Relaxed structures from a DFT study of interstitial H in amorphous In-Ga-Zn oxide (In:Ga:Zn = 1:4:1)

They can include metastable forms and reference structures, such as a clean host or a free molecule. Learned potentials proposed many of the starting structures, and made any amorphous part.

A periodic cell (Ga48HIn12O102Zn12, charge +1), relaxed in r2SCAN:
175
Lattice="12.9088 0 0 0 12.9088 0 0 0 12.9088" pbc="T T T"
In 1.303 0.148 0.239
O 8.136 1.431 0.222
O 10.789 9.349 0.345
O 4.852 10.881 0.518
Ga 7.337 4.061 0.575
O 6.845 5.902 0.61
O 12.553 1.298 0.684
Ga 6.216 9.69 0.891
O 0.199 3.71 0.978
Zn 11.008 0.126 1.053
Ga 0.828 5.434 1.098
O 7.82 10.668 1.089
O 12.786 11.531 1.145
Ga 4.554 12.606 1.101
O 10.22 2.07 1.263
H 4.015 4.245 1.337
Ga 8.856 6.557 1.3
O 3.835 3.283 1.415
O 4.263 6.388 1.412
In 11.862 7.972 1.534
O 2.77 12.41 1.49
O 8.898 4.719 1.651
Ga 11.845 2.697 1.995
O 6.973 2.853 1.968
O 2.339 9.692 1.951
Ga 8.578 1.738 2.128
O 0.64 6.931 2.122
Ga 5.971 6.912 2.146
O 7.682 7.701 2.184
O 5.327 8.767 2.282
O 10.259 7.081 2.418
Ga 0.763 10.594 2.511
O 4.894 0.529 2.722
O 9.297 12.82 2.707
Ga 2.591 3.186 2.93
O 1.787 4.797 2.896
Ga 8.399 11.108 2.868
Zn 3.487 5.861 3.15
Ga 3.645 9.087 3.061
O 12.691 9.175 3.122
O 11.4 4.096 3.156
O 1.844 1.608 3.336
In 5.561 2.468 3.336
Ga 9.563 4.329 3.349
O 11.902 1.315 3.434
Zn 2.896 12.84 3.491
O 5.461 6.026 3.677
O 8.96 2.575 3.787
O 2.851 7.567 3.807
O 9.402 9.976 3.846
O 6.816 11.133 3.788
Ga 0.846 7.78 3.855
O 1.367 11.626 3.88
In 9.004 7.879 3.962
Ga 10.594 0.175 4.129
O 4.011 3.604 4.109
Zn 0.035 4.741 4.173
Zn 5.7 12.521 4.328
O 8.857 5.665 4.441
O 4.232 10.133 4.433
O 11.504 11.556 4.538
Ga 0.439 1.562 4.566
Zn 6.132 9.492 4.552
O 12.738 6.507 4.786
O 6.349 1.38 4.936
O 7.179 7.994 5.08
O 0.517 3.223 5.312
O 3.951 12.756 5.288
Ga 6.011 6.569 5.366
Ga 0.355 11.426 5.429
O 10.422 8.306 5.516
O 1.376 8.549 5.519
Ga 10.59 10.165 5.495
O 9.818 0.565 5.729
In 8.186 1.831 5.753
Ga 2.918 7.529 5.842
Ga 3.908 4.339 5.906
Ga 3.546 11.027 5.928
O 0.46 0.359 5.964
O 2.637 5.678 6.109
Ga 11.649 7.119 6.102
O 4.736 7.734 6.056
Ga 8.898 5.372 6.246
O 5.601 4.947 6.252
O 8.235 3.691 6.531
O 12.328 10.232 6.535
Zn 4.436 1.298 6.563
O 1.873 10.981 6.615
O 3.117 2.892 6.698
O 10.612 5.706 6.705
O 9.506 10.857 6.895
Ga 1.348 3.354 6.967
O 4.804 10.434 7.134
Ga 0.964 9.384 7.269
O 7.619 6.066 7.424
O 5.829 2.441 7.517
Ga 9.953 12.584 7.452
Ga 6.719 4.124 7.659
O 12.471 7.601 7.75
O 2.43 8.084 7.707
Zn 5.279 8.594 7.679
Ga 0.396 0.364 7.812
O 0.352 4.669 7.771
O 8.612 1 7.989
Zn 11.338 4.735 8.138
In 1.457 6.31 8.149
O 11.578 0.029 8.3
O 4.462 0.271 8.342
O 0.881 2.11 8.286
O 10.986 2.93 8.611
Ga 5.041 11.473 8.65
In 8.595 10.073 8.71
O 9.476 8.101 8.755
O 6.945 8.711 8.828
O 6.889 11.494 8.785
Ga 7.908 7.096 8.907
Ga 9.29 2.396 9.039
Ga 5.21 1.811 9.126
O 8.13 3.761 9.134
Ga 11.178 7.516 9.1
O 1.529 12.684 9.137
O 1.215 9.766 9.214
O 5.75 4.509 9.284
O 2.867 5.188 9.261
O 4.678 7.593 9.313
O 9.442 11.881 9.396
Ga 12.534 2.697 9.549
Ga 7.81 12.845 9.638
Ga 4.521 5.787 9.666
O 10.966 5.798 9.724
In 2.904 8.658 9.795
O 4.368 10.312 9.955
Zn 2.215 1.304 10.095
O 6.686 1.391 10.191
O 3.82 2.345 10.187
Ga 1.081 11.277 10.195
O 1.261 7.093 10.275
O 7.445 6.229 10.505
Zn 5.847 9.201 10.461
In 11.019 12.806 10.469
Ga 7.144 4.232 10.608
O 9.488 1.434 10.65
O 0.414 3.839 10.748
O 11.472 8.345 10.724
O 12.552 1.325 10.8
Zn 1.724 5.165 10.823
O 12.316 11.267 10.956
O 8.763 9.74 11.158
O 4.783 6.006 11.53
O 7.428 12.22 11.481
Ga 0.152 7.762 11.561
In 10.7 5.327 11.723
O 2.065 11.646 11.736
Ga 9.945 8.539 11.801
Ga 6.445 6.779 11.946
O 3.254 8.373 11.94
Ga 6.749 0.967 12.027
O 11.124 3.362 12.02
O 8.56 4.038 11.969
O 1.997 1.884 12.123
O 6.085 3.464 12.081
Ga 0.056 2.688 12.235
In 4.047 2.664 12.223
Ga 9.555 2.42 12.276
O 6.288 8.586 12.266
Ga 8.65 11.178 12.342
O 9.446 6.885 12.456
O 10.322 11.984 12.523
O 0.564 9.195 12.635
Ga 12.082 10.524 12.615
O 5.052 0.865 12.703
O 2.171 5.471 12.697
O 12.344 6.414 12.707
Ga 3.521 6.718 12.701
In 2.833 10.133 12.905

A periodic cell (Ga48HIn12O102Zn12, charge +1), relaxed in HSE06:
175
Lattice="12.9088 0 0 0 12.9088 0 0 0 12.9088" pbc="T T T"
In 1.316 0.152 0.23
O 8.139 1.443 0.22
O 10.837 9.332 0.348
O 4.841 10.887 0.518
Ga 7.329 4.054 0.571
O 6.84 5.898 0.615
O 12.578 1.302 0.69
Ga 6.208 9.699 0.883
Zn 11.031 0.13 1.027
O 0.193 3.716 0.971
Ga 0.825 5.434 1.088
O 7.816 10.664 1.099
O 12.812 11.53 1.126
Ga 4.554 12.607 1.114
O 10.233 2.053 1.253
H 3.997 4.23 1.313
Ga 8.85 6.546 1.307
O 3.816 3.277 1.392
O 4.259 6.445 1.394
O 2.772 12.457 1.494
In 11.849 7.954 1.56
O 8.892 4.716 1.653
O 2.364 9.724 1.928
Ga 11.845 2.697 1.992
O 6.981 2.848 1.97
Ga 8.592 1.74 2.122
O 0.609 6.902 2.141
Ga 5.967 6.922 2.145
O 7.679 7.681 2.196
O 5.338 8.785 2.288
O 10.243 7.084 2.428
Ga 0.782 10.598 2.496
O 4.903 0.52 2.733
O 9.284 12.823 2.726
Ga 2.617 3.182 2.937
O 1.807 4.786 2.891
Ga 8.396 11.109 2.878
Ga 3.647 9.099 3.05
O 11.405 4.097 3.145
Zn 3.462 5.899 3.113
O 12.717 9.174 3.098
In 5.589 2.443 3.342
Ga 9.574 4.34 3.344
O 11.9 1.319 3.439
O 1.845 1.627 3.37
Zn 2.889 12.856 3.5
O 5.427 6.035 3.663
O 8.982 2.586 3.772
O 2.831 7.594 3.794
O 9.394 9.967 3.848
O 6.827 11.137 3.807
Ga 0.837 7.782 3.864
O 1.364 11.624 3.874
In 8.995 7.875 3.971
Ga 10.596 0.173 4.128
O 4.042 3.559 4.108
Zn 0.036 4.751 4.167
Zn 5.716 12.531 4.35
O 4.23 10.133 4.428
O 8.87 5.657 4.452
Zn 6.135 9.491 4.534
O 11.497 11.555 4.541
Ga 0.427 1.575 4.576
O 12.724 6.513 4.791
O 6.415 1.375 4.909
O 7.166 7.975 5.071
O 0.487 3.23 5.323
Ga 5.984 6.566 5.346
O 3.96 12.758 5.301
Ga 0.354 11.429 5.421
O 10.421 8.306 5.511
O 1.371 8.532 5.529
Ga 10.588 10.162 5.494
O 9.83 0.573 5.732
In 8.226 1.851 5.717
Ga 2.909 7.515 5.84
Ga 3.913 4.33 5.888
Ga 3.553 11.025 5.921
O 0.451 0.358 5.966
O 2.648 5.668 6.08
Ga 11.636 7.114 6.11
O 4.722 7.728 6.053
O 5.601 4.947 6.241
Ga 8.89 5.362 6.255
O 8.223 3.681 6.536
O 12.335 10.232 6.524
Zn 4.365 1.295 6.606
O 1.878 10.974 6.592
O 3.088 2.903 6.683
O 10.599 5.705 6.717
O 9.51 10.859 6.897
Ga 1.328 3.372 6.966
O 4.805 10.435 7.13
Ga 0.971 9.391 7.258
O 7.629 6.05 7.444
O 5.786 2.449 7.528
Ga 9.948 12.585 7.452
Ga 6.705 4.115 7.661
O 2.418 8.075 7.707
Zn 5.278 8.592 7.671
Ga 0.373 0.381 7.811
O 0.356 4.695 7.768
O 12.452 7.599 7.755
O 8.619 0.982 8.006
Zn 11.343 4.747 8.151
In 1.446 6.324 8.169
O 11.563 0.036 8.306
O 0.848 2.126 8.278
O 4.463 0.256 8.361
O 10.969 2.949 8.638
Ga 5.05 11.46 8.646
In 8.593 10.065 8.694
O 9.471 8.106 8.764
O 6.95 8.705 8.824
O 6.896 11.48 8.787
Ga 7.908 7.093 8.913
Ga 9.281 2.383 9.05
Ga 5.224 1.788 9.137
O 8.098 3.724 9.143
Ga 11.171 7.525 9.108
O 1.506 12.704 9.135
O 1.237 9.786 9.198
O 5.755 4.542 9.28
O 2.861 5.208 9.269
O 4.667 7.602 9.304
O 9.444 11.854 9.404
Ga 12.513 2.681 9.562
Ga 7.82 12.823 9.639
Ga 4.516 5.799 9.664
O 10.967 5.811 9.739
In 2.902 8.666 9.781
O 4.369 10.308 9.943
Zn 2.218 1.308 10.102
O 6.688 1.355 10.2
O 3.84 2.328 10.198
Ga 1.083 11.287 10.187
O 1.253 7.101 10.271
O 7.449 6.236 10.517
Zn 5.837 9.183 10.455
In 11.012 12.788 10.47
Ga 7.135 4.243 10.61
O 9.5 1.426 10.658
O 0.415 3.82 10.748
O 11.476 8.345 10.73
O 12.525 1.321 10.814
Zn 1.709 5.165 10.823
O 12.323 11.268 10.953
O 8.774 9.719 11.193
O 4.783 6.027 11.523
O 7.451 12.202 11.487
Ga 0.155 7.765 11.562
In 10.716 5.336 11.728
O 2.066 11.649 11.731
Ga 9.963 8.53 11.821
O 3.257 8.387 11.913
Ga 6.771 0.933 12.031
O 11.118 3.379 12.031
O 8.546 4.033 11.971
Ga 6.444 6.777 11.957
O 2.006 1.875 12.113
O 6.069 3.486 12.079
In 4.067 2.631 12.223
Ga 0.05 2.686 12.238
Ga 9.552 2.429 12.268
O 6.279 8.583 12.271
Ga 8.664 11.16 12.354
O 9.467 6.877 12.475
O 10.329 11.971 12.525
O 0.603 9.204 12.6
Ga 12.118 10.511 12.608
O 5.081 0.857 12.722
O 2.16 5.506 12.692
O 12.347 6.425 12.708
Ga 3.519 6.737 12.681
In 2.835 10.132 12.878

A periodic cell (Ga48HIn12O102Zn12, charge +1), relaxed in r2SCAN:
175
Lattice="12.9088 0 0 0 12.9088 0 0 0 12.9088" pbc="T T T"
In 1.181 0.161 0.311
O 10.816 9.328 0.349
O 4.796 10.843 0.536
H 7.384 1.67 0.584
Ga 7.311 4.187 0.59
O 6.796 6.027 0.574
O 12.332 1.253 0.694
O 0.222 3.633 0.979
Ga 6.213 9.732 0.976
Zn 10.721 0.155 1.067
Ga 0.874 5.353 1.117
Ga 4.443 12.557 1.089
O 7.816 10.716 1.169
O 12.789 11.485 1.172
O 9.912 2.054 1.324
Ga 8.84 6.64 1.266
O 4.213 6.78 1.396
O 3.952 2.949 1.543
In 11.882 7.911 1.539
O 2.673 12.384 1.503
O 8.765 4.834 1.731
O 7.11 2.677 1.773
Ga 11.716 2.697 1.927
O 2.332 9.646 1.95
Ga 5.986 7.002 2.12
O 0.632 6.843 2.154
O 7.708 7.795 2.169
O 10.26 7.044 2.433
O 5.414 8.867 2.442
Ga 0.786 10.572 2.542
O 4.862 0.379 2.727
Ga 8.545 1.786 2.678
O 9.355 12.83 2.798
Ga 2.681 3.117 2.876
O 1.871 4.739 2.855
Ga 8.421 11.112 2.948
In 5.473 2.4 3.009
O 11.45 4.212 3
Zn 3.507 5.863 2.986
Ga 3.638 9.046 3.055
O 12.708 9.134 3.111
Ga 9.668 4.577 3.343
O 11.887 1.391 3.447
O 1.856 1.589 3.401
Zn 2.913 12.834 3.502
O 5.464 6.011 3.591
O 2.856 7.522 3.814
O 9.5 9.983 3.839
Ga 0.869 7.76 3.867
O 6.902 11.124 3.942
O 1.429 11.586 3.913
O 9.201 2.867 3.985
In 9.013 7.919 3.978
Zn 0.099 4.752 4.087
Ga 10.717 0.142 4.155
O 7.003 1.337 4.191
O 4.081 3.448 4.163
Zn 5.815 12.586 4.32
O 4.195 10.168 4.391
O 8.88 5.781 4.51
Zn 6.085 9.472 4.535
O 11.604 11.528 4.534
Ga 0.439 1.621 4.577
O 12.767 6.485 4.803
O 7.178 7.986 5.077
O 0.485 3.279 5.317
Ga 5.981 6.571 5.3
O 4.088 12.79 5.318
O 10.472 8.309 5.527
O 1.398 8.574 5.512
Ga 10.68 10.147 5.487
Ga 0.425 11.443 5.466
O 9.91 0.606 5.717
In 8.306 1.946 5.744
Ga 2.928 7.514 5.845
Ga 3.926 4.318 5.851
Ga 3.566 11.032 5.886
O 0.461 0.389 5.975
O 4.748 7.774 6.001
O 2.664 5.661 6.126
Ga 11.683 7.102 6.118
O 5.606 4.967 6.236
Ga 8.864 5.456 6.311
O 8.221 3.756 6.603
O 12.377 10.262 6.581
O 1.919 11.029 6.648
Zn 4.16 1.296 6.654
O 3.082 2.936 6.738
O 10.594 5.741 6.744
O 9.576 10.889 6.857
Ga 1.319 3.431 6.967
O 4.753 10.392 7.129
Ga 1.012 9.396 7.29
O 5.811 2.393 7.446
Ga 10.052 12.61 7.39
O 7.586 6.093 7.513
Ga 6.677 4.134 7.671
O 2.43 8.098 7.7
Zn 5.346 8.578 7.68
Ga 0.414 0.398 7.832
O 0.336 4.73 7.783
O 12.48 7.609 7.768
O 8.68 1.089 7.904
Zn 11.341 4.756 8.15
In 1.487 6.332 8.208
O 11.598 0.025 8.336
O 0.854 2.153 8.261
O 4.35 0.296 8.379
O 6.869 11.531 8.527
O 10.983 2.95 8.61
In 8.623 10.077 8.605
Ga 4.997 11.497 8.572
O 9.469 8.113 8.74
O 6.945 8.807 8.923
Ga 7.857 7.162 8.973
Ga 5.146 1.874 9.101
Ga 9.303 2.464 9.085
O 4.643 7.457 9.117
Ga 11.164 7.506 9.087
Ga 7.783 0.016 9.221
O 8.034 3.709 9.201
O 1.494 12.709 9.194
O 5.673 4.404 9.294
O 2.814 5.062 9.277
O 1.308 9.772 9.252
O 9.366 11.921 9.359
Ga 12.54 2.695 9.544
Ga 4.46 5.726 9.631
O 10.901 5.798 9.733
In 3.079 8.709 9.762
O 4.492 10.374 9.964
O 6.614 1.176 10.083
Ga 1.046 11.269 10.224
Zn 2.274 1.195 10.256
O 3.847 2.29 10.32
O 1.315 7.042 10.287
O 7.384 6.242 10.529
In 10.957 12.803 10.498
O 9.478 1.462 10.653
Ga 7.069 4.269 10.664
O 11.525 8.333 10.702
Zn 6.223 9.868 10.698
O 12.481 1.344 10.809
O 0.235 3.909 10.792
Zn 1.698 5.096 10.849
O 12.267 11.265 10.992
O 8.805 9.675 11.154
O 7.082 11.655 11.44
O 4.737 6.087 11.477
Ga 0.209 7.745 11.532
In 10.808 5.292 11.73
Ga 6.5 0.447 11.773
Ga 10.011 8.5 11.787
O 2.008 11.681 11.768
Ga 6.353 6.916 11.898
O 3.222 8.407 11.88
O 8.5 4.014 12.013
O 6.005 3.618 12.146
O 1.902 1.875 12.163
Ga 12.889 2.659 12.241
O 11.035 3.335 12.228
Ga 9.422 2.396 12.305
O 6.319 8.702 12.315
In 4.047 2.715 12.376
O 9.516 6.852 12.448
Ga 8.595 11.073 12.359
O 10.155 12.035 12.486
O 4.955 0.769 12.65
O 0.598 9.169 12.626
Ga 12.136 10.479 12.645
O 2.213 5.415 12.711
O 12.398 6.41 12.702
Ga 3.48 6.753 12.659
O 7.878 1.166 12.797
In 2.77 10.121 12.9

A periodic cell (Ga48HIn12O102Zn12, charge +1), relaxed in HSE06:
175
Lattice="12.9088 0 0 0 12.9088 0 0 0 12.9088" pbc="T T T"
In 1.184 0.161 0.304
O 10.862 9.314 0.36
O 4.782 10.849 0.538
H 7.39 1.678 0.572
Ga 7.307 4.185 0.586
O 6.798 6.025 0.579
O 12.344 1.256 0.699
Zn 10.727 0.16 1.049
O 0.202 3.644 0.967
Ga 6.2 9.742 0.968
Ga 0.879 5.35 1.119
Ga 4.437 12.559 1.095
O 7.809 10.711 1.181
O 12.812 11.481 1.155
O 9.921 2.052 1.31
Ga 8.834 6.628 1.281
O 4.217 6.8 1.381
O 3.957 2.927 1.538
O 2.671 12.431 1.508
In 11.869 7.892 1.568
O 8.756 4.828 1.739
O 7.113 2.671 1.768
Ga 11.716 2.697 1.928
O 2.355 9.676 1.931
Ga 5.983 7.007 2.119
O 0.601 6.815 2.175
O 7.706 7.775 2.185
O 10.246 7.043 2.449
O 5.416 8.874 2.435
Ga 0.802 10.574 2.528
O 4.875 0.374 2.726
Ga 8.555 1.787 2.658
O 1.884 4.73 2.838
O 9.352 12.834 2.801
Ga 2.703 3.116 2.882
In 5.482 2.385 2.999
O 11.444 4.204 3.002
Zn 3.495 5.888 2.967
Ga 3.64 9.053 3.047
Ga 8.421 11.11 2.955
O 12.733 9.131 3.091
Ga 9.667 4.579 3.343
O 11.889 1.391 3.45
O 1.863 1.61 3.434
Zn 2.906 12.849 3.507
O 5.447 6.022 3.584
O 2.842 7.54 3.798
O 9.492 9.972 3.84
Ga 0.864 7.76 3.876
O 1.421 11.586 3.905
O 9.204 2.862 3.967
In 9.003 7.911 3.99
O 6.916 11.131 3.962
Zn 0.088 4.763 4.09
Ga 10.716 0.146 4.151
O 7.003 1.351 4.198
O 4.107 3.436 4.154
Zn 5.825 12.596 4.324
O 4.196 10.162 4.388
O 8.889 5.771 4.523
Zn 6.09 9.476 4.523
O 11.593 11.532 4.538
Ga 0.432 1.629 4.586
O 12.755 6.495 4.812
O 7.167 7.974 5.073
O 0.462 3.284 5.323
Ga 5.963 6.568 5.289
O 4.09 12.788 5.32
O 10.467 8.308 5.525
O 1.405 8.562 5.516
Ga 10.68 10.143 5.481
Ga 0.424 11.445 5.458
O 9.908 0.616 5.711
In 8.324 1.96 5.716
Ga 3.932 4.311 5.84
Ga 2.924 7.5 5.845
Ga 3.573 11.032 5.877
O 0.449 0.387 5.976
O 4.738 7.764 6
O 2.675 5.653 6.095
Ga 11.668 7.098 6.13
O 5.609 4.966 6.231
Ga 8.861 5.439 6.32
O 8.205 3.741 6.605
O 12.386 10.256 6.564
O 1.924 11.023 6.625
Zn 4.146 1.296 6.662
O 3.061 2.937 6.712
O 10.587 5.734 6.754
O 9.582 10.896 6.851
Ga 1.308 3.443 6.963
O 4.754 10.391 7.119
Ga 1.024 9.402 7.274
Ga 10.05 12.617 7.378
O 5.776 2.406 7.476
O 7.603 6.08 7.53
Ga 6.664 4.13 7.681
O 2.417 8.089 7.7
Zn 5.344 8.576 7.674
Ga 0.395 0.41 7.831
O 0.347 4.753 7.776
O 12.461 7.608 7.774
O 8.687 1.073 7.907
O 0.819 2.165 8.248
Zn 11.357 4.773 8.169
In 1.476 6.347 8.232
O 11.583 0.029 8.335
O 4.354 0.277 8.375
O 6.878 11.521 8.513
O 10.967 2.972 8.633
In 8.621 10.073 8.569
Ga 5.009 11.486 8.561
O 9.472 8.125 8.746
O 6.959 8.806 8.91
Ga 7.867 7.163 8.976
Ga 5.149 1.832 9.114
Ga 9.296 2.454 9.086
O 4.629 7.48 9.118
Ga 11.163 7.521 9.101
O 8.007 3.674 9.209
O 1.331 9.793 9.238
O 1.472 12.726 9.195
Ga 7.793 12.906 9.212
O 5.685 4.457 9.296
O 2.815 5.09 9.287
O 9.362 11.892 9.367
Ga 12.519 2.677 9.553
Ga 4.458 5.752 9.634
O 10.912 5.816 9.752
In 3.082 8.728 9.753
O 4.505 10.372 9.951
O 6.616 1.132 10.083
Ga 1.045 11.277 10.219
Zn 2.272 1.195 10.272
O 3.866 2.268 10.336
O 1.292 7.042 10.287
O 7.4 6.255 10.541
In 10.945 12.784 10.498
O 9.484 1.454 10.65
Ga 7.064 4.284 10.663
O 11.523 8.339 10.717
Zn 6.232 9.86 10.694
O 12.456 1.334 10.816
O 0.249 3.882 10.787
Zn 1.686 5.1 10.852
O 12.27 11.265 10.993
O 8.803 9.647 11.205
O 4.745 6.108 11.475
Ga 0.205 7.745 11.54
O 7.086 11.636 11.457
In 10.824 5.305 11.739
Ga 6.517 0.425 11.779
Ga 10.024 8.492 11.817
O 2.007 11.68 11.766
Ga 6.361 6.917 11.908
O 3.224 8.415 11.858
O 8.486 4.007 12.014
O 5.996 3.631 12.146
O 1.899 1.866 12.165
Ga 12.882 2.655 12.241
O 11.029 3.349 12.209
Ga 9.423 2.405 12.288
O 6.307 8.7 12.322
In 4.073 2.685 12.382
Ga 8.597 11.058 12.374
O 9.535 6.844 12.476
O 10.147 12.031 12.485
Ga 3.485 6.768 12.648
O 0.633 9.176 12.597
Ga 12.17 10.463 12.64
O 4.977 0.756 12.657
O 2.203 5.452 12.71
O 12.395 6.421 12.709
O 7.881 1.174 12.79
In 2.774 10.116 12.878

A periodic cell (Ga48HIn12O102Zn12, charge +1), relaxed in r2SCAN:
175
Lattice="12.9088 0 0 0 12.9088 0 0 0 12.9088" pbc="T T T"
In 2.759 10.093 0.057
O 8.122 1.267 0.17
In 1.325 0.152 0.284
O 10.829 9.332 0.304
Ga 7.271 4.255 0.471
O 6.837 6.105 0.464
O 4.957 10.814 0.468
O 12.543 1.279 0.701
O 0.132 3.717 0.932
Zn 11.04 0.079 1.002
H 6.353 2.18 1.071
Ga 0.876 5.406 1.087
Ga 6.378 9.589 1.128
Ga 4.583 12.525 1.11
O 10.188 2.077 1.197
Ga 8.768 6.657 1.185
O 7.885 10.705 1.193
O 12.779 11.51 1.15
O 4.222 6.651 1.406
In 11.833 7.923 1.518
O 2.796 12.315 1.481
O 3.901 2.913 1.577
O 6.803 2.729 1.746
O 8.667 4.813 1.666
Ga 11.808 2.7 1.967
O 7.628 7.908 2.04
O 2.302 9.645 2.011
Ga 8.611 1.618 2.05
O 0.615 6.91 2.102
Ga 5.952 6.972 2.09
O 10.17 7.07 2.355
O 5.341 8.832 2.491
Ga 0.718 10.563 2.552
O 9.334 12.808 2.712
O 4.936 0.369 2.75
Ga 2.56 3.146 2.815
O 1.735 4.754 2.81
Zn 3.553 5.743 3.042
Ga 8.427 11.113 2.962
O 11.312 4.103 3.109
Ga 3.59 9.025 3.135
O 12.643 9.131 3.112
In 5.319 2.423 3.255
Ga 9.482 4.361 3.276
O 11.895 1.356 3.434
O 1.858 1.571 3.379
Zn 2.904 12.792 3.497
O 8.772 2.616 3.627
O 5.569 5.95 3.56
O 2.861 7.438 3.797
Ga 0.863 7.748 3.826
In 9.01 7.873 3.948
O 9.462 9.953 3.855
O 6.871 11.124 3.926
O 1.345 11.62 3.889
Ga 10.641 0.169 4.119
O 3.919 3.731 4.094
Zn 12.901 4.721 4.126
O 8.841 5.662 4.425
Zn 5.706 12.502 4.404
Zn 6.066 9.445 4.544
O 4.16 10.158 4.457
O 11.516 11.552 4.548
Ga 0.449 1.571 4.575
O 12.764 6.486 4.771
O 6.263 1.456 4.87
O 7.194 7.953 5.008
O 0.49 3.239 5.307
Ga 6.022 6.53 5.274
O 3.944 12.761 5.33
O 1.422 8.605 5.436
O 10.427 8.269 5.517
Ga 10.611 10.13 5.499
Ga 0.348 11.427 5.452
In 8.134 1.865 5.619
O 9.79 0.614 5.663
Ga 2.929 7.53 5.822
Ga 3.897 4.359 5.901
O 4.763 7.755 5.925
O 0.422 0.366 5.973
Ga 3.491 11.034 5.952
Ga 11.678 7.098 6.087
O 5.614 4.939 6.218
Ga 8.93 5.341 6.224
O 2.649 5.697 6.184
O 8.278 3.65 6.521
O 12.324 10.198 6.53
Zn 4.409 1.318 6.598
O 3.12 2.899 6.692
O 10.652 5.665 6.654
O 1.823 11.02 6.661
O 9.529 10.888 6.864
Ga 1.349 3.369 6.955
O 4.674 10.4 7.2
Ga 0.974 9.362 7.265
O 7.668 5.992 7.416
Ga 9.994 12.611 7.368
O 5.853 2.425 7.557
Ga 6.742 4.125 7.646
Zn 5.352 8.573 7.599
O 12.516 7.603 7.718
O 2.42 8.111 7.657
Ga 0.418 0.361 7.827
O 0.384 4.685 7.778
O 8.648 1.032 7.925
Zn 11.383 4.736 8.11
In 1.536 6.305 8.168
O 11.58 0.014 8.284
O 0.888 2.113 8.27
O 4.432 0.305 8.372
O 7.032 8.7 8.5
O 11.006 2.932 8.586
Ga 5.018 11.491 8.63
In 8.569 10.067 8.661
O 6.867 11.534 8.665
Ga 7.923 7.139 8.821
O 9.534 8.113 8.788
Ga 9.314 2.433 9.015
O 8.102 3.738 9.145
O 4.638 7.515 9.094
Ga 11.231 7.523 9.07
Ga 5.204 1.835 9.172
O 1.31 9.755 9.25
O 1.527 12.701 9.182
O 5.745 4.498 9.268
O 2.875 5.072 9.255
Ga 7.816 0.009 9.351
O 9.385 11.884 9.392
Ga 12.55 2.689 9.536
Ga 4.504 5.778 9.604
O 11.022 5.802 9.687
In 3.079 8.715 9.762
O 4.391 10.474 10.061
O 6.69 1.243 10.203
Zn 2.276 1.268 10.163
Ga 1.114 11.263 10.219
O 3.882 2.293 10.339
O 1.366 7.056 10.271
O 7.443 6.309 10.447
In 10.99 12.784 10.45
O 9.453 1.425 10.609
Ga 7.124 4.331 10.592
O 11.581 8.348 10.688
O 12.509 1.321 10.792
O 0.368 3.853 10.758
Zn 1.757 5.11 10.822
O 12.326 11.272 10.96
O 8.828 9.706 11.151
O 4.795 6.143 11.446
Zn 5.742 10.415 11.378
Ga 0.258 7.76 11.521
O 7.165 11.838 11.582
In 10.84 5.323 11.679
Ga 10.031 8.508 11.722
Ga 6.399 7.042 11.774
O 2.073 11.648 11.776
O 3.264 8.414 11.915
Ga 6.763 0.692 11.972
O 11.079 3.339 11.987
O 8.518 4.03 11.952
O 1.962 1.884 12.146
O 6.015 3.611 12.095
Ga 9.493 2.414 12.224
Ga 0.021 2.659 12.217
O 6.328 8.773 12.347
In 4.032 2.709 12.394
O 9.544 6.861 12.403
Ga 8.669 11.075 12.383
O 10.257 12.013 12.482
O 0.627 9.192 12.62
Ga 12.145 10.485 12.599
O 2.236 5.419 12.695
O 12.422 6.424 12.671
Ga 3.53 6.736 12.655
O 5.161 0.887 12.822
